Relaxed structures from a DFT study of C on O's site in a stack of amorphous HfO2 between TiN(001) electrodes with 5.2 more O per nm²

They can include metastable forms and reference structures, such as a clean host or a free molecule. Learned potentials proposed many of the starting structures, and made any amorphous part.

A periodic cell (CHf53N65O117Ti65), relaxed in r2SCAN:
301
Lattice="10.79 0 0 0 10.79 0 0.7237 -0.3621 28.615" pbc="T T T"
Ti 1.776 1.529 0
Ti 0.951 5.61 0.001
Ti 5.195 6.485 0.002
N 2.109 10.215 0.013
Ti 4.359 10.677 0.028
Ti 10.104 3.127 0.141
Ti 3.43 3.983 0.091
N 9.682 5.215 0.082
N 3.002 6.077 0.1
N 7.225 6.892 0.118
Ti 2.523 8.134 0.088
N 4.774 8.578 0.148
N 8.874 9.403 0.1
N 6.362 0.29 0.17
N 3.861 1.918 0.159
N 7.991 2.708 0.198
N 1.367 3.559 0.215
N 5.55 4.432 0.199
N 0.53 7.713 0.174
N 10.505 1.113 0.267
Ti 6.411 0.285 2.231
N 8.441 0.679 2.237
N 1.795 1.507 2.212
Ti 3.892 1.924 2.249
N 5.945 2.344 2.183
Ti 7.997 2.735 2.239
N 10.088 3.171 2.225
N 3.459 4.007 2.203
N 7.62 4.832 2.2
N 0.959 5.664 2.209
Ti 3.024 6.09 2.235
N 5.128 6.505 2.19
Ti 7.23 6.914 2.232
N 9.269 7.329 2.178
Ti 0.505 7.765 2.222
N 2.619 8.167 2.179
Ti 4.74 8.587 2.202
N 6.805 8.992 2.168
Ti 8.882 9.416 2.216
N 0.13 9.816 2.248
Ti 2.153 10.222 2.207
N 4.282 10.644 2.17
Ti 10.479 1.06 2.265
Ti 1.384 3.575 2.28
Ti 5.558 4.423 2.251
Ti 9.673 5.265 2.262
N 6.37 0.282 4.349
N 3.879 1.939 4.347
Ti 10.095 3.185 4.326
Ti 3.463 4.013 4.308
N 5.539 4.426 4.339
N 3.046 6.091 4.332
Ti 5.128 6.509 4.35
N 7.207 6.927 4.319
N 0.555 7.758 4.349
Ti 2.641 8.18 4.332
N 4.717 8.587 4.312
Ti 6.788 9.008 4.308
N 8.858 9.419 4.341
N 2.218 10.246 4.32
Ti 4.296 10.657 4.3
Ti 8.443 0.696 4.381
N 10.512 1.113 4.371
Ti 1.802 1.518 4.366
Ti 5.954 2.348 4.355
N 8.027 2.768 4.354
N 1.386 3.605 4.368
Ti 7.623 4.846 4.358
N 9.689 5.268 4.357
Ti 0.961 5.685 4.359
Ti 9.275 7.349 4.364
Ti 0.133 9.833 4.407
Ti 5.546 4.404 6.428
Ti 3.038 6.065 6.425
N 5.135 6.509 6.447
Ti 7.218 6.968 6.413
Ti 4.753 8.623 6.415
Ti 2.252 10.283 6.444
Ti 6.362 0.277 6.471
N 8.443 0.713 6.519
Ti 10.513 1.15 6.469
N 1.807 1.549 6.512
Ti 3.894 1.946 6.454
N 5.964 2.35 6.503
Ti 8.044 2.765 6.461
N 10.109 3.209 6.496
Ti 1.387 3.622 6.458
N 3.469 4.017 6.484
N 7.622 4.859 6.49
Ti 9.702 5.258 6.457
N 0.971 5.7 6.512
N 9.284 7.367 6.505
Ti 0.562 7.783 6.474
N 2.652 8.184 6.456
N 6.789 9.015 6.454
Ti 8.823 9.452 6.463
N 10.939 9.856 6.528
N 4.309 10.67 6.459
N 3.882 1.951 8.501
N 8.025 2.807 8.514
N 5.574 4.398 8.548
N 3.042 6.073 8.47
Ti 5.162 6.471 8.516
N 7.189 6.963 8.469
Ti 2.737 8.222 8.513
N 4.766 8.606 8.543
N 2.256 10.274 8.502
N 6.371 0.279 8.582
N 10.545 1.166 8.564
N 1.401 3.639 8.582
Ti 7.646 4.86 8.62
N 9.674 5.316 8.573
N 8.826 9.457 8.555
Ti 10.947 9.902 8.631
Ti 1.81 1.564 8.653
Ti 5.973 2.351 8.734
Ti 1.01 5.697 8.71
Ti 9.183 7.439 8.672
N 0.624 7.848 8.667
Ti 8.449 0.723 8.797
Ti 3.44 4.023 8.824
Ti 4.304 -0.063 8.917
Ti 10.109 3.215 8.924
Ti 6.728 8.967 8.986
O 5.085 6.175 10.392
O 2.95 8.175 10.445
O 8.598 0.975 10.571
O 5.76 2.431 10.605
O 3.693 3.826 10.636
O 7.639 4.98 10.561
O 0.729 5.95 10.57
O 9.093 7.459 10.551
O 10.956 9.866 10.63
O 4.265 0.188 10.683
O 1.962 1.517 10.667
O 9.975 3.526 10.661
O 6.536 8.63 10.797
Hf 1.034 8.015 11.067
Hf 5.788 4.41 11.251
Hf 9.571 5.473 11.296
Hf 4.671 7.814 11.491
Hf 3.866 1.932 11.681
Hf 0.966 0.468 12.008
Hf 8.382 1.565 12.422
O 10.542 7.398 12.449
Hf 8.435 8.498 12.418
O 7.231 3.171 12.584
O 1.663 9.435 12.568
O 7.686 10.432 12.576
O 2.923 7.067 12.722
O 5.404 6.176 12.824
O 4.747 3.686 12.947
O 4.472 9.193 12.912
O 10.373 1.702 12.962
O 8.322 6.487 12.977
O 10.178 4.771 13.132
O 2.392 1.362 13.181
O 2.18 4.11 13.276
O 4.911 1.191 13.47
Hf 3.58 5.417 13.723
O 6.814 8.323 13.659
Hf 6.011 10.219 13.882
Hf 0.567 3.424 14.088
Hf 2.78 8.706 14.131
Hf 10.195 6.606 14.22
O 9.497 8.913 14.207
O 7.401 1.294 14.412
Hf 6.152 3.031 14.395
Hf 6.754 6.415 14.431
O 7.492 4.557 14.798
O 0.964 7.874 14.905
Hf 3.186 1.069 15.116
O 0.841 5.397 15.143
O 1.708 10.328 15.077
O 5.045 5.08 15.205
O 4.22 9.932 15.158
O 3.24 6.807 15.326
O 1.81 2.606 15.701
O 8.735 6.607 15.715
O 9.996 0.889 15.818
O 4.71 2.356 15.843
O 10.04 3.501 15.797
Hf 10.73 9.535 15.777
O 6.623 9.995 15.836
Hf 7.925 0.736 16.342
O 6.268 7.214 16.297
O 7.281 2.753 16.494
Hf 8.606 4.602 16.537
Hf 1.385 6.639 16.656
Hf 4.555 6.239 16.973
O 8.931 9.746 17.049
O 3.437 0.383 17.14
C 10.519 1.287 17.072
Hf 4.911 9.71 17.166
Hf 0.792 3.271 17.333
O 11.016 8.153 17.25
O 3.79 8.107 17.416
O 0.464 0.159 17.537
O 10.713 5.316 17.513
Hf 7.878 8.062 17.458
Hf 5.584 2.66 17.652
O 6.381 0.697 17.828
O 2.742 5.509 17.751
O 5.775 4.654 17.877
O 9.307 1.338 17.976
O 8.498 4.014 18.43
O 8.259 6.314 18.357
O 6.301 8.745 18.45
O 1.749 2.151 18.683
Hf 2.562 0.327 18.949
O 4.476 1.897 19.2
Hf 9.974 10.37 19.153
O 4.816 6.381 19.305
O 4.429 10.087 19.339
Hf 9.96 5.615 19.431
O 8.802 8.717 19.357
O 10.724 3.689 19.504
O 1.183 9.699 19.591
O 6.719 2.739 19.674
Hf 6.786 5.214 19.671
O 1.025 6.542 19.708
Hf 6.163 0.514 19.9
Hf 8.821 2.604 19.879
Hf 2.917 5.899 19.994
O 8.206 0.547 20.168
O 2.874 3.923 20.16
O 10.521 1.275 20.329
Hf 5.108 8.216 20.285
O 7.015 7.061 20.53
O 8.555 4.713 20.734
O 3.029 7.918 20.721
O 2.715 1.09 20.833
Hf 1.259 2.637 20.83
Hf 4.433 2.887 21
Hf 0.88 8.207 21.005
O 9.866 6.993 21.239
O 6.392 9.598 21.159
Hf 8.336 8.436 21.309
O 10.136 9.631 21.284
O 5.585 4.536 21.366
O 5.502 1.279 21.691
O 8.956 2.596 21.983
O 11.331 4.179 22.032
O 2.863 5.811 22.084
O 5.154 7.252 22.146
Hf 9.661 0.7 22.292
O 3.921 9.841 22.391
O 2.968 2.854 22.495
O 0.807 1.292 22.619
Hf 9.396 4.635 22.736
O 8.167 10.087 22.801
Hf 2.794 0.683 22.892
O 1.369 8.225 22.946
Hf 5.852 -0.266 23.131
Hf 3.45 7.748 23.115
Hf 5.896 5.479 23.232
O 7.787 5.83 23.156
Hf 1.985 4.635 23.494
O 10.815 5.639 24.127
O 4.34 1.083 24.184
O 6.979 0.966 24.313
O 6.416 3.653 24.325
O 9.631 0.913 24.386
O 3.92 4.391 24.392
O 6.551 9.085 24.397
O 1.865 -0.06 24.549
O 9.312 3.634 24.451
O 9.709 8.681 24.517
O 2.394 6.51 24.595
O 4.963 6.703 24.568
O 3.981 8.987 24.69
O 1.189 3.229 24.8
Hf 11.239 7.583 24.92
Hf 8.329 9.995 25.037
Hf 4.882 2.745 25.229
Hf 7.945 2.411 25.339
Hf 11.412 1.347 25.389
Hf 10.498 4.537 25.993
Hf 5.586 8.214 25.99
Hf 3.688 5.714 26.109
Hf 2.969 9.883 26.14
O 1.275 8.76 26.38
O 8.293 0.744 26.545
O 10.212 6.618 26.546
O 6.305 2.333 26.647
O 2.361 1.046 26.732
O 8.508 4.189 26.715
O 1.693 5.187 26.739
O 7.521 8.758 26.68
O 10.507 -0.166 26.762
O 10.657 2.636 26.836
O 4.092 3.766 26.797
O 5.703 6.219 26.797
O 3.61 7.748 26.814
O 4.954 10.101 26.768
Ti 11.425 9.561 28.131
Ti 9.163 0.402 28.177
Ti 10.019 6.887 28.421
Ti 6.628 1.989 28.521
Ti 8.312 4.435 28.513
Ti 7.557 8.643 28.562

A periodic cell (CHf53N65O117Ti65), relaxed in r2SCAN:
301
Lattice="10.79 0 0 0 10.79 0 0.7237 -0.3621 28.615" pbc="T T T"
Ti 5.206 6.488 0.001
N 2.127 10.223 0.007
Ti 4.37 10.68 0.021
Ti 10.123 3.129 0.137
Ti 3.443 3.986 0.089
N 9.694 5.213 0.078
N 3.013 6.089 0.086
N 7.236 6.892 0.118
Ti 2.541 8.15 0.075
N 4.784 8.58 0.141
N 8.891 9.407 0.094
N 6.374 0.292 0.171
N 3.877 1.922 0.152
N 8.001 2.706 0.2
N 1.379 3.562 0.21
N 5.561 4.427 0.193
N 0.546 7.718 0.167
N 10.519 1.111 0.26
Ti 6.424 0.288 2.227
N 8.456 0.678 2.236
N 1.811 1.508 2.207
Ti 3.91 1.925 2.244
N 5.96 2.343 2.183
Ti 8.009 2.732 2.236
N 10.103 3.169 2.223
N 3.474 4.009 2.198
Ti 5.571 4.417 2.246
N 7.634 4.83 2.2
N 0.974 5.666 2.203
Ti 3.038 6.095 2.227
N 5.142 6.504 2.185
Ti 7.243 6.912 2.23
N 9.284 7.329 2.172
Ti 0.522 7.767 2.213
N 2.634 8.17 2.169
Ti 4.753 8.589 2.199
N 6.819 8.992 2.166
Ti 8.898 9.417 2.212
N 0.146 9.816 2.248
Ti 2.168 10.225 2.202
N 4.297 10.645 2.167
Ti 10.495 1.059 2.26
Ti 1.401 3.575 2.274
Ti 9.689 5.263 2.258
N 6.387 0.28 4.348
N 3.895 1.937 4.344
Ti 10.113 3.182 4.324
Ti 3.478 4.011 4.301
N 5.555 4.424 4.335
N 3.063 6.09 4.326
Ti 5.144 6.507 4.346
N 7.223 6.924 4.316
N 0.571 7.757 4.344
Ti 2.656 8.179 4.327
N 4.733 8.585 4.31
Ti 6.804 9.005 4.306
N 8.874 9.417 4.337
N 2.235 10.244 4.317
Ti 4.312 10.655 4.298
Ti 8.459 0.695 4.378
N 10.529 1.111 4.367
Ti 1.819 1.516 4.363
Ti 5.97 2.346 4.358
N 8.043 2.765 4.351
N 1.402 3.603 4.363
Ti 7.639 4.843 4.355
N 9.705 5.266 4.353
Ti 0.977 5.684 4.355
Ti 9.292 7.346 4.358
Ti 0.15 9.831 4.404
Ti 5.562 4.4 6.425
Ti 3.059 6.062 6.422
N 5.152 6.506 6.445
Ti 7.234 6.964 6.409
Ti 4.771 8.619 6.413
Ti 2.271 10.28 6.443
Ti 6.381 0.272 6.47
N 8.46 0.709 6.517
Ti 10.53 1.146 6.465
N 1.826 1.545 6.509
Ti 3.914 1.942 6.451
N 5.982 2.346 6.504
Ti 8.06 2.758 6.458
N 10.128 3.205 6.493
Ti 1.409 3.617 6.453
N 3.488 4.013 6.479
N 7.639 4.854 6.488
Ti 9.72 5.252 6.452
N 0.99 5.696 6.505
N 9.302 7.363 6.499
Ti 0.582 7.78 6.473
N 2.671 8.181 6.453
N 6.806 9.01 6.453
Ti 8.84 9.451 6.46
N 0.167 9.853 6.524
N 4.327 10.666 6.459
N 3.902 1.946 8.503
N 8.045 2.799 8.514
N 5.592 4.392 8.545
N 3.064 6.066 8.466
Ti 5.182 6.464 8.516
N 7.209 6.957 8.466
Ti 2.757 8.219 8.511
N 2.277 10.268 8.501
N 6.391 0.271 8.583
N 10.562 1.161 8.563
N 1.425 3.632 8.576
Ti 7.665 4.851 8.615
N 9.692 5.309 8.568
N 4.79 8.601 8.556
N 8.844 9.452 8.553
Ti 10.962 9.903 8.623
Ti 1.835 1.559 8.652
Ti 5.99 2.347 8.732
Ti 1.035 5.686 8.695
Ti 9.204 7.431 8.654
N 0.643 7.845 8.66
Ti 8.465 0.72 8.807
Ti 3.463 4.017 8.83
Ti 4.329 -0.072 8.917
Ti 10.131 3.205 8.91
Ti 6.753 8.957 8.99
O 5.111 6.17 10.394
O 2.958 8.157 10.446
O 0.757 5.934 10.55
O 9.122 7.447 10.536
O 8.606 0.964 10.585
O 5.781 2.425 10.606
O 10.011 3.513 10.647
O 3.718 3.82 10.643
O 7.661 4.96 10.559
O 10.97 9.866 10.624
O 4.293 0.171 10.686
O 1.993 1.507 10.667
O 6.589 8.607 10.817
Hf 1.032 8.009 11.042
Hf 5.813 4.404 11.262
Hf 9.599 5.455 11.273
Hf 4.682 7.806 11.492
Hf 3.904 1.918 11.681
Hf 1 0.452 12.005
Hf 8.406 1.53 12.447
O 10.569 7.345 12.424
Hf 8.408 8.465 12.376
O 7.253 3.127 12.603
O 1.69 9.406 12.553
O 7.7 10.413 12.607
O 2.988 7.048 12.725
O 5.444 6.144 12.819
O 4.516 9.179 12.931
O 10.406 1.679 12.963
O 4.772 3.658 12.956
O 8.326 6.468 12.955
O 10.176 4.739 13.116
O 2.427 1.35 13.179
O 2.193 4.11 13.275
O 4.946 1.166 13.498
Hf 3.625 5.39 13.721
O 6.834 8.307 13.69
Hf 6.059 10.202 13.945
Hf 0.586 3.422 14.081
Hf 2.817 8.684 14.119
Hf 10.185 6.573 14.192
O 9.512 8.851 14.168
Hf 6.185 3 14.422
Hf 6.773 6.392 14.447
O 7.438 1.267 14.48
O 7.524 4.537 14.793
O 0.989 7.816 14.862
O 1.729 10.288 15.049
Hf 3.223 1.052 15.105
O 0.807 5.345 15.149
O 5.076 5.069 15.212
O 4.25 9.925 15.177
O 3.241 6.765 15.327
O 10.116 0.858 15.739
O 1.833 2.615 15.698
O 8.729 6.594 15.695
Hf 10.743 9.443 15.707
O 10.017 3.443 15.821
O 4.706 2.354 15.851
O 6.659 9.968 15.924
O 6.269 7.195 16.309
Hf 7.939 0.771 16.47
O 7.241 2.778 16.517
Hf 8.614 4.602 16.545
Hf 1.379 6.6 16.635
C 10.823 1.196 16.787
Hf 4.55 6.236 16.981
O 9.002 9.781 16.999
O 3.433 0.397 17.142
O 11.003 8.105 17.206
Hf 4.901 9.716 17.197
Hf 0.772 3.277 17.329
O 0.544 0.145 17.399
O 3.777 8.103 17.408
Hf 7.858 8.127 17.441
O 10.664 5.303 17.497
Hf 5.543 2.657 17.68
O 2.718 5.48 17.744
O 6.338 0.696 17.884
O 5.716 4.648 17.917
O 9.03 1.363 18.162
O 8.265 6.41 18.37
O 8.38 4.092 18.459
O 6.265 8.727 18.464
O 1.698 2.149 18.675
Hf 2.588 0.354 18.971
Hf 9.944 10.482 19.12
O 4.423 1.903 19.228
O 4.787 6.399 19.311
O 8.712 8.883 19.314
Hf 9.927 5.655 19.431
O 4.417 10.096 19.37
O 10.672 3.712 19.475
O 1.167 9.755 19.52
O 6.65 2.73 19.741
Hf 6.763 5.265 19.684
O 1.007 6.563 19.683
Hf 8.755 2.629 19.876
Hf 6.132 0.547 20.005
Hf 2.889 5.914 19.995
O 2.836 3.936 20.162
O 10.476 1.328 20.332
Hf 5.093 8.229 20.292
O 8.148 0.578 20.421
O 6.988 7.112 20.542
O 8.532 4.768 20.747
O 3.001 7.931 20.714
O 2.639 1.136 20.84
Hf 1.204 2.68 20.817
Hf 4.401 2.916 21.019
Hf 0.851 8.257 20.96
O 9.831 7.088 21.149
O 10.146 9.693 21.211
Hf 8.316 8.535 21.279
O 6.313 9.619 21.258
O 5.556 4.571 21.368
O 5.354 1.262 21.765
O 8.916 2.651 22.012
O 11.299 4.226 22.02
O 2.842 5.824 22.084
O 5.109 7.28 22.157
Hf 9.583 0.72 22.266
O 3.746 9.867 22.371
O 2.929 2.894 22.511
O 0.737 1.331 22.636
Hf 9.359 4.622 22.747
O 8.279 10.004 22.835
Hf 2.703 0.744 22.883
O 1.309 8.206 22.912
Hf 3.387 7.762 23.082
Hf 5.87 5.498 23.239
O 7.761 5.823 23.18
Hf 5.629 10.442 23.268
Hf 1.952 4.654 23.499
O 10.808 5.634 24.144
O 6.9 0.913 24.291
O 4.231 1.072 24.252
O 6.373 3.637 24.296
O 9.559 0.956 24.389
O 3.892 4.419 24.396
O 6.596 9.038 24.387
O 1.811 -0.076 24.54
O 9.286 3.639 24.473
O 2.391 6.557 24.59
O 4.951 6.721 24.581
O 9.728 8.682 24.592
O 4.109 9.088 24.612
O 1.171 3.228 24.792
Hf 11.237 7.571 24.947
Hf 8.33 9.989 25.019
Hf 4.834 2.759 25.225
Hf 7.899 2.382 25.28
Hf 11.369 1.341 25.37
Hf 10.481 4.528 26.002
Hf 5.616 8.213 25.996
Hf 3.692 5.739 26.105
Hf 2.996 9.914 26.097
O 1.304 8.785 26.377
O 8.267 0.764 26.549
O 6.278 2.334 26.618
O 10.214 6.614 26.56
O 10.493 -0.152 26.747
O 2.364 1.039 26.719
O 8.499 4.175 26.723
O 1.698 5.203 26.726
O 7.533 8.761 26.689
O 10.677 2.635 26.843
O 4.09 3.787 26.796
O 5.713 6.221 26.796
O 3.626 7.79 26.773
O 4.976 10.114 26.76
Ti 11.436 9.571 28.109
Ti 9.16 0.412 28.165
Ti 10.029 6.889 28.434
Ti 6.638 1.986 28.477
Ti 8.32 4.43 28.512
Ti 2.511 1.165 28.603
Ti 1.688 5.255 28.604
Ti 7.571 8.644 28.565

A periodic cell (CHf53N65O117Ti65), relaxed in r2SCAN:
301
Lattice="10.79 0 0 0 10.79 0 0.7237 -0.3621 28.615" pbc="T T T"
Ti 1.777 1.536 0.007
Ti 0.951 5.612 0.001
Ti 5.2 6.491 0.004
N 2.112 10.219 0.013
Ti 4.362 10.684 0.032
Ti 10.102 3.133 0.144
Ti 3.432 3.986 0.094
N 9.682 5.219 0.081
N 3.004 6.08 0.092
N 7.226 6.896 0.115
Ti 2.524 8.136 0.095
N 4.778 8.584 0.143
N 8.873 9.406 0.101
N 6.365 0.295 0.167
N 3.863 1.923 0.157
N 7.99 2.713 0.198
N 1.366 3.565 0.212
N 5.551 4.438 0.196
N 0.532 7.719 0.175
N 10.506 1.119 0.266
Ti 6.414 0.29 2.229
N 8.443 0.684 2.231
N 1.797 1.513 2.209
Ti 3.894 1.93 2.246
N 5.947 2.35 2.179
Ti 7.999 2.74 2.238
N 10.09 3.176 2.223
N 3.461 4.012 2.2
Ti 5.56 4.429 2.247
N 7.622 4.837 2.195
N 0.961 5.669 2.205
Ti 3.027 6.094 2.231
N 5.131 6.51 2.185
Ti 7.232 6.92 2.23
N 9.271 7.334 2.172
Ti 0.507 7.769 2.223
N 2.622 8.171 2.178
Ti 4.744 8.592 2.199
N 6.807 8.997 2.163
Ti 8.883 9.421 2.216
N 0.132 9.821 2.239
Ti 2.156 10.228 2.205
N 4.285 10.649 2.167
Ti 10.481 1.066 2.264
Ti 1.386 3.581 2.277
Ti 9.675 5.269 2.258
N 6.375 0.287 4.344
N 3.882 1.945 4.343
Ti 5.957 2.355 4.349
Ti 10.099 3.191 4.322
Ti 3.466 4.019 4.302
N 5.543 4.433 4.333
N 3.05 6.097 4.326
Ti 5.131 6.515 4.343
N 7.21 6.933 4.314
N 0.558 7.764 4.345
Ti 2.643 8.186 4.325
N 4.72 8.593 4.306
Ti 6.793 9.014 4.302
N 8.862 9.424 4.338
N 2.221 10.252 4.316
Ti 4.299 10.663 4.295
Ti 8.448 0.702 4.375
N 10.516 1.119 4.368
Ti 1.805 1.524 4.358
N 8.031 2.774 4.35
N 1.389 3.611 4.365
Ti 7.628 4.852 4.352
N 9.692 5.274 4.353
Ti 0.964 5.69 4.354
Ti 9.279 7.354 4.355
Ti 0.136 9.839 4.4
Ti 3.895 1.954 6.447
Ti 5.551 4.414 6.421
Ti 3.041 6.071 6.419
N 5.139 6.516 6.439
Ti 7.224 6.977 6.406
Ti 4.758 8.628 6.406
N 6.794 9.021 6.447
Ti 2.252 10.29 6.437
Ti 6.371 0.281 6.462
N 8.45 0.719 6.512
Ti 10.519 1.153 6.466
N 1.811 1.555 6.508
N 5.969 2.357 6.493
Ti 8.053 2.77 6.454
N 10.114 3.215 6.49
Ti 1.39 3.626 6.453
N 3.473 4.024 6.475
N 7.627 4.866 6.481
Ti 9.709 5.267 6.452
N 0.975 5.707 6.506
N 9.289 7.374 6.499
Ti 0.565 7.79 6.467
N 2.655 8.19 6.45
Ti 8.832 9.459 6.458
N 10.944 9.861 6.525
N 4.313 10.677 6.452
N 3.885 1.959 8.49
N 8.033 2.813 8.505
N 5.582 4.41 8.533
N 3.047 6.082 8.464
Ti 5.166 6.481 8.508
N 7.193 6.971 8.458
Ti 2.736 8.226 8.507
N 4.769 8.612 8.519
N 2.259 10.279 8.492
N 6.38 0.285 8.567
N 10.553 1.17 8.561
N 1.407 3.644 8.575
Ti 7.653 4.87 8.609
N 9.681 5.324 8.566
N 8.834 9.464 8.552
Ti 10.962 9.904 8.646
Ti 1.816 1.571 8.659
Ti 5.983 2.359 8.705
Ti 1.012 5.707 8.707
Ti 9.191 7.449 8.676
N 0.628 7.851 8.658
Ti 8.457 0.728 8.801
Ti 3.445 4.031 8.816
Ti 4.31 -0.064 8.885
Ti 10.114 3.221 8.918
Ti 6.728 8.976 8.974
O 5.099 6.187 10.385
O 2.97 8.191 10.435
O 7.646 4.993 10.542
O 9.078 7.462 10.543
O 4.271 0.169 10.646
O 8.608 0.974 10.57
O 5.771 2.447 10.568
O 3.707 3.84 10.617
O 0.739 5.956 10.565
O 11.003 9.867 10.633
O 1.98 1.527 10.667
O 9.982 3.532 10.652
O 6.512 8.649 10.78
Hf 1.073 8.008 11.109
Hf 5.797 4.412 11.227
Hf 9.574 5.48 11.287
Hf 4.678 7.82 11.491
Hf 3.922 1.92 11.654
Hf 1.011 0.481 12.021
Hf 8.41 1.561 12.43
O 10.522 7.388 12.442
Hf 8.442 8.492 12.426
O 7.268 3.17 12.54
O 1.644 9.434 12.595
O 7.725 10.422 12.582
O 2.854 7.078 12.707
O 5.355 6.202 12.829
O 4.762 3.713 12.918
O 4.443 9.189 12.918
O 10.42 1.704 12.969
O 8.305 6.469 12.974
O 10.196 4.784 13.107
O 5.145 1.224 13.23
O 2.514 1.269 13.199
O 2.221 4.033 13.289
O 6.79 8.32 13.621
Hf 3.536 5.431 13.72
Hf 5.984 10.23 13.828
Hf 0.561 3.456 14.109
Hf 2.767 8.738 14.148
Hf 10.197 6.591 14.224
O 9.47 8.868 14.208
Hf 6.124 2.967 14.316
O 7.455 1.31 14.415
Hf 6.729 6.418 14.397
O 7.406 4.538 14.758
O 0.938 7.89 14.907
O 0.922 5.43 15.088
O 4.168 10.024 15.14
O 1.639 10.334 15.118
Hf 3.001 1.102 15.247
O 4.968 5.087 15.215
O 3.262 6.886 15.306
O 10.011 3.605 15.701
O 8.732 6.564 15.717
O 9.925 0.86 15.842
O 4.696 2.288 15.782
O 1.677 2.589 15.783
Hf 10.674 9.506 15.792
O 6.555 10.012 15.785
Hf 7.872 0.682 16.334
O 6.286 7.197 16.29
O 7.264 2.741 16.515
Hf 8.502 4.553 16.494
Hf 1.42 6.677 16.646
Hf 4.551 6.25 16.949
O 8.852 9.621 17.002
C 10.4 1.236 17.121
Hf 4.904 9.739 17.147
O 3.401 0.388 17.195
O 11.053 8.183 17.281
O 3.814 8.129 17.416
Hf 0.547 3.279 17.461
O 10.82 5.427 17.517
Hf 7.873 7.935 17.5
O 11.192 0.128 17.557
Hf 5.554 2.665 17.623
O 6.333 0.684 17.816
O 2.773 5.581 17.784
O 5.764 4.663 17.861
O 9.197 1.149 18.009
O 9.192 3.673 18.159
O 8.174 6.018 18.278
O 6.316 8.744 18.437
O 1.701 2.133 18.702
Hf 2.521 0.326 18.988
O 4.554 1.93 19.248
Hf 9.954 10.287 19.17
Hf 10.003 5.612 19.396
O 4.811 6.368 19.35
O 8.87 8.54 19.359
O 4.429 10.085 19.353
O 6.862 2.87 19.471
O 1.179 9.693 19.636
O 10.928 3.833 19.659
Hf 6.671 5.207 19.721
Hf 8.852 2.58 19.838
O 1.021 6.577 19.758
Hf 6.164 0.475 19.883
Hf 2.899 5.884 20.004
O 8.198 0.52 20.204
O 2.901 3.909 20.189
O 10.522 1.262 20.302
Hf 5.093 8.22 20.288
O 7.023 7.047 20.493
O 8.548 4.664 20.587
O 3.031 7.915 20.743
O 2.783 1.097 20.855
Hf 1.275 2.621 20.887
Hf 0.885 8.196 21.047
Hf 4.388 2.846 21.071
O 6.407 9.57 21.148
O 9.865 6.92 21.332
O 10.102 9.591 21.284
O 5.574 4.481 21.402
Hf 8.346 8.356 21.357
O 5.624 1.308 21.661
O 8.983 2.61 21.964
O 11.346 4.132 22.126
O 2.851 5.804 22.104
O 5.167 7.23 22.142
Hf 9.64 0.695 22.282
O 3.965 9.839 22.387
O 2.935 2.819 22.54
O 0.804 1.223 22.586
Hf 9.406 4.637 22.695
O 8.162 10.067 22.809
Hf 2.79 0.632 22.924
O 1.392 8.249 22.976
Hf 5.894 -0.252 23.113
O 7.773 5.831 23.085
Hf 3.468 7.736 23.131
Hf 5.885 5.462 23.257
Hf 1.98 4.64 23.539
O 10.822 5.65 24.14
O 4.362 1.09 24.152
O 7.001 0.979 24.309
O 6.425 3.66 24.34
O 9.637 0.923 24.377
O 9.299 3.669 24.43
O 3.94 4.393 24.393
O 6.539 9.103 24.404
O 9.709 8.68 24.518
O 1.858 -0.065 24.575
O 2.403 6.514 24.613
O 4.968 6.713 24.572
O 3.957 8.986 24.701
O 1.185 3.22 24.824
Hf 11.24 7.586 24.941
Hf 8.333 9.999 25.047
Hf 4.893 2.74 25.24
Hf 7.963 2.423 25.346
Hf 11.406 1.342 25.422
Hf 10.488 4.546 25.992
Hf 5.584 8.226 25.999
Hf 3.695 5.718 26.126
Hf 2.965 9.877 26.166
O 1.27 8.757 26.402
O 8.301 0.746 26.544
O 6.314 2.33 26.646
O 10.208 6.621 26.551
O 2.368 1.052 26.736
O 8.504 4.195 26.712
O 1.693 5.19 26.737
O 7.523 8.763 26.678
O 10.509 -0.165 26.767
O 10.631 2.639 26.837
O 4.094 3.764 26.796
O 5.708 6.225 26.796
O 3.613 7.751 26.821
O 4.953 10.11 26.768
Ti 9.166 0.405 28.183
Ti 11.428 9.558 28.152
Ti 10.019 6.892 28.433
Ti 6.633 1.993 28.531
Ti 8.311 4.441 28.517
Ti 7.559 8.65 28.566
